Relaxed structures from a DFT study of H at the Σ5 (310)[001] symmetric tilt grain boundary in fcc Cu

They can include metastable forms and reference structures, such as a clean host or a free molecule. Learned potentials proposed many of the starting structures, and made any amorphous part.

A slab (Cu160H), relaxed in r2SCAN with the first 24 atoms held:
161
Lattice="7.1513 5.6536 0 -7.1513 5.6536 0 0 0 35.08" pbc="T T F"
Cu -0.896 1.426 16.55
Cu -4.472 7.081 16.55
Cu -0.896 7.08 16.55
Cu 2.679 7.08 16.55
Cu -2.684 3.153 16.962
Cu 0.891 3.153 16.962
Cu -2.684 8.807 16.962
Cu 0.891 8.807 16.962
Cu 0.891 0.918 18.105
Cu -4.472 4.739 18.09
Cu -0.896 4.739 18.09
Cu 2.679 4.74 18.09
Cu -2.684 6.572 18.105
Cu 0.891 6.572 18.105
Cu 4.467 6.572 18.105
Cu -0.896 10.393 18.09
Cu -2.684 3.146 19.253
Cu 0.891 3.147 19.253
Cu -2.684 8.8 19.253
Cu 0.891 8.8 19.253
Cu -0.896 1.416 19.671
Cu -4.472 7.071 19.671
Cu -0.896 7.07 19.671
Cu 2.679 7.07 19.671
Cu -4.465 4.874 6.495
Cu -0.89 4.874 6.495
Cu 2.687 4.874 6.496
Cu -0.89 10.528 6.496
Cu 0.899 0.874 7
Cu -2.677 6.527 6.999
Cu 0.899 6.527 7
Cu 4.474 6.528 7
Cu -0.89 2.561 7.476
Cu 2.686 2.561 7.476
Cu -0.89 8.214 7.476
Cu 2.686 8.214 7.476
Cu -2.677 4.227 8.011
Cu 0.898 4.227 8.011
Cu 4.474 4.227 8.011
Cu 0.898 9.88 8.011
Cu -4.466 5.981 8.634
Cu -0.891 5.981 8.634
Cu 2.686 5.982 8.635
Cu 6.261 5.982 8.635
Cu 0.897 2.028 9.193
Cu -2.679 7.681 9.191
Cu 0.897 7.682 9.192
Cu 4.473 7.681 9.193
Cu -4.467 3.71 9.75
Cu -0.892 3.71 9.75
Cu 2.684 3.71 9.749
Cu -0.891 9.364 9.749
Cu -6.255 5.393 10.311
Cu -2.679 5.393 10.311
Cu 0.896 5.393 10.311
Cu 4.472 5.393 10.312
Cu -0.891 1.437 10.883
Cu -4.467 7.09 10.883
Cu -0.892 7.09 10.883
Cu 2.684 7.09 10.883
Cu -2.68 3.133 11.454
Cu 0.896 3.133 11.453
Cu -2.68 8.786 11.453
Cu 0.895 8.786 11.454
Cu -4.468 4.827 12.017
Cu -0.892 4.827 12.017
Cu 2.683 4.827 12.016
Cu -0.892 10.481 12.017
Cu 0.895 0.863 12.577
Cu -2.681 6.516 12.578
Cu 0.895 6.516 12.577
Cu 4.471 6.516 12.577
Cu -0.893 2.563 13.144
Cu 2.682 2.563 13.145
Cu -0.893 8.216 13.144
Cu 2.682 8.216 13.144
Cu -2.682 4.261 13.718
Cu 0.894 4.262 13.719
Cu 4.469 4.262 13.717
Cu 0.893 9.915 13.719
Cu -4.472 5.955 14.285
Cu -0.895 5.954 14.284
Cu 2.68 5.955 14.283
Cu 6.256 5.955 14.283
Cu 0.892 1.978 14.824
Cu -2.683 7.631 14.824
Cu 0.892 7.631 14.824
Cu 4.468 7.631 14.824
Cu -4.472 3.717 15.402
Cu -0.896 3.718 15.403
Cu 2.68 3.718 15.404
Cu -0.897 9.372 15.403
Cu -6.259 5.379 16.006
Cu -2.684 5.38 16.005
Cu 0.892 5.379 16.007
Cu 4.468 5.379 16.004
Cu -6.261 5.374 20.199
Cu -2.685 5.373 20.202
Cu 0.892 5.373 20.2
Cu 4.467 5.373 20.205
Cu -4.471 3.713 20.8
Cu -0.897 3.713 20.801
Cu 2.679 3.713 20.803
Cu -0.896 9.367 20.803
Cu 0.894 1.971 21.394
Cu -2.683 7.624 21.392
Cu 0.891 7.624 21.394
Cu 4.469 7.62 21.395
Cu -4.469 5.944 21.931
Cu -0.895 5.945 21.932
Cu 2.68 5.948 21.932
Cu 6.259 5.948 21.932
Cu -2.681 4.253 22.49
Cu 0.893 4.256 22.485
Cu 4.47 4.257 22.49
Cu 0.896 9.91 22.486
Cu -0.894 2.559 23.065
Cu 2.685 2.562 23.07
Cu -0.896 8.216 23.07
Cu 2.683 8.213 23.066
Cu 0.899 0.861 23.639
Cu -2.681 6.514 23.636
Cu 0.889 6.515 23.639
Cu 4.47 6.512 23.652
Cu -4.468 4.82 24.196
Cu -0.895 4.819 24.197
Cu 2.68 4.829 24.187
Cu -0.891 10.484 24.187
Cu -2.681 3.119 24.768
Cu 0.894 3.127 24.758
Cu -2.681 8.791 24.765
Cu 0.895 8.782 24.758
Cu -0.88 1.443 25.339
Cu -4.469 7.096 25.335
Cu -0.891 7.096 25.336
Cu 2.671 7.097 25.338
Cu -6.252 5.414 25.891
Cu -2.68 5.396 25.888
Cu 0.892 5.413 25.89
Cu 4.471 5.408 25.914
Cu -4.476 3.7 26.443
Cu -0.882 3.7 26.443
Cu 2.682 3.722 26.428
Cu -0.888 9.376 26.428
Cu -2.678 7.596 27.011
Cu 0.943 1.964 27.1
Cu 0.854 7.617 27.099
Cu 4.473 7.605 27.076
Cu -4.466 5.926 27.601
Cu -0.891 5.926 27.601
Cu 2.669 5.957 27.597
Cu 6.277 5.957 27.598
Cu -2.678 4.242 28.074
Cu 0.918 4.247 28.081
Cu 4.473 4.306 28.121
Cu 0.879 9.901 28.08
Cu -0.879 2.605 28.582
Cu 2.773 2.619 28.609
Cu -0.977 8.271 28.607
Cu 2.674 8.258 28.582
H -2.675 8.618 29.16

A slab (Cu160H), relaxed in r2SCAN with the first 24 atoms held:
161
Lattice="7.1513 5.6536 0 -7.1513 5.6536 0 0 0 35.08" pbc="T T F"
Cu -0.896 1.426 16.55
Cu -4.472 7.081 16.55
Cu -0.896 7.08 16.55
Cu 2.679 7.08 16.55
Cu -2.684 3.153 16.962
Cu 0.891 3.153 16.962
Cu -2.684 8.807 16.962
Cu 0.891 8.807 16.962
Cu 0.891 0.918 18.105
Cu -4.472 4.739 18.09
Cu -0.896 4.739 18.09
Cu 2.679 4.74 18.09
Cu -2.684 6.572 18.105
Cu 0.891 6.572 18.105
Cu 4.467 6.572 18.105
Cu -0.896 10.393 18.09
Cu -2.684 3.146 19.253
Cu 0.891 3.147 19.253
Cu -2.684 8.8 19.253
Cu 0.891 8.8 19.253
Cu -0.896 1.416 19.671
Cu -4.472 7.071 19.671
Cu -0.896 7.07 19.671
Cu 2.679 7.07 19.671
H 0.057 3.559 6.442
Cu -4.441 4.876 6.505
Cu -0.941 4.895 6.494
Cu 2.737 4.884 6.484
Cu -0.887 10.527 6.501
Cu 0.917 0.857 7.007
Cu -2.671 6.533 7.007
Cu 4.48 6.524 7.004
Cu 0.906 6.553 6.999
Cu -0.894 2.548 7.426
Cu 2.72 2.552 7.488
Cu -0.89 8.209 7.472
Cu 2.704 8.217 7.482
Cu 0.904 4.209 7.941
Cu 4.484 4.224 8.022
Cu 0.905 9.876 8.01
Cu -2.693 4.24 8.054
Cu -4.467 5.986 8.649
Cu -0.892 5.996 8.648
Cu 2.678 5.972 8.628
Cu 6.266 5.991 8.636
Cu 0.899 2.022 9.207
Cu -2.675 7.684 9.211
Cu 0.903 7.681 9.196
Cu 4.484 7.679 9.186
Cu -0.888 3.707 9.748
Cu 2.67 3.71 9.736
Cu -0.887 9.363 9.748
Cu -4.471 3.705 9.762
Cu -6.255 5.39 10.319
Cu -2.677 5.393 10.324
Cu 0.89 5.38 10.286
Cu 4.471 5.389 10.312
Cu -0.892 1.434 10.886
Cu -4.465 7.09 10.896
Cu -0.885 7.093 10.894
Cu 2.688 7.084 10.878
Cu -2.679 3.129 11.455
Cu 0.895 3.133 11.46
Cu -2.684 8.791 11.455
Cu 0.895 8.784 11.459
Cu -4.467 4.826 12.021
Cu -0.89 4.826 12.018
Cu 2.68 4.825 12.013
Cu -0.892 10.48 12.016
Cu 0.894 0.863 12.582
Cu -2.677 6.516 12.585
Cu 0.9 6.51 12.571
Cu 4.469 6.514 12.577
Cu -0.895 2.562 13.144
Cu 2.683 2.564 13.149
Cu -0.895 8.218 13.147
Cu 2.681 8.215 13.144
Cu -2.682 4.26 13.719
Cu 0.894 4.26 13.722
Cu 4.468 4.263 13.718
Cu 0.893 9.916 13.72
Cu -4.471 5.954 14.284
Cu -0.892 5.954 14.285
Cu 2.68 5.953 14.283
Cu 6.255 5.954 14.285
Cu 0.892 1.977 14.826
Cu -2.683 7.631 14.826
Cu 0.892 7.63 14.821
Cu 4.466 7.63 14.823
Cu -4.472 3.717 15.404
Cu -0.896 3.717 15.402
Cu 2.68 3.719 15.405
Cu -0.896 9.373 15.405
Cu -6.258 5.379 16.007
Cu -2.683 5.379 16.005
Cu 0.894 5.379 16.008
Cu 4.468 5.38 16.007
Cu -6.26 5.373 20.2
Cu -2.685 5.373 20.2
Cu 0.891 5.373 20.198
Cu 4.467 5.373 20.2
Cu -4.472 3.713 20.801
Cu -0.896 3.713 20.801
Cu 2.68 3.713 20.801
Cu -0.896 9.366 20.801
Cu 0.893 1.97 21.393
Cu -2.683 7.623 21.392
Cu 0.893 7.623 21.392
Cu 4.468 7.623 21.392
Cu -4.47 5.944 21.931
Cu -0.894 5.944 21.931
Cu 2.681 5.944 21.931
Cu 6.257 5.944 21.932
Cu -2.682 4.255 22.487
Cu 0.894 4.255 22.487
Cu 4.47 4.255 22.488
Cu 0.894 9.909 22.488
Cu -0.893 2.56 23.066
Cu 2.683 2.56 23.066
Cu -0.893 8.213 23.066
Cu 2.682 8.213 23.066
Cu 0.894 0.859 23.636
Cu -2.682 6.513 23.636
Cu 0.894 6.513 23.636
Cu 4.469 6.512 23.636
Cu -4.47 4.821 24.195
Cu -0.894 4.821 24.195
Cu 2.682 4.822 24.195
Cu -0.894 10.475 24.195
Cu -2.682 3.126 24.761
Cu 0.894 3.126 24.761
Cu -2.682 8.78 24.761
Cu 0.894 8.78 24.762
Cu -0.893 1.44 25.331
Cu -4.469 7.094 25.332
Cu -0.893 7.094 25.332
Cu 2.682 7.094 25.332
Cu -6.257 5.411 25.891
Cu -2.681 5.411 25.891
Cu 0.895 5.411 25.891
Cu 4.47 5.411 25.891
Cu -4.468 3.712 26.441
Cu -0.892 3.711 26.442
Cu 2.684 3.712 26.441
Cu -0.892 9.365 26.441
Cu 0.897 1.957 27.066
Cu -2.678 7.611 27.066
Cu 0.897 7.61 27.066
Cu 4.472 7.611 27.066
Cu -4.468 5.944 27.605
Cu -0.892 5.944 27.605
Cu 2.684 5.944 27.605
Cu 6.26 5.944 27.605
Cu -2.679 4.255 28.078
Cu 0.897 4.255 28.079
Cu 4.473 4.256 28.078
Cu 0.897 9.909 28.078
Cu -0.891 2.602 28.58
Cu 2.685 2.603 28.579
Cu -0.891 8.257 28.58
Cu 2.684 8.256 28.58
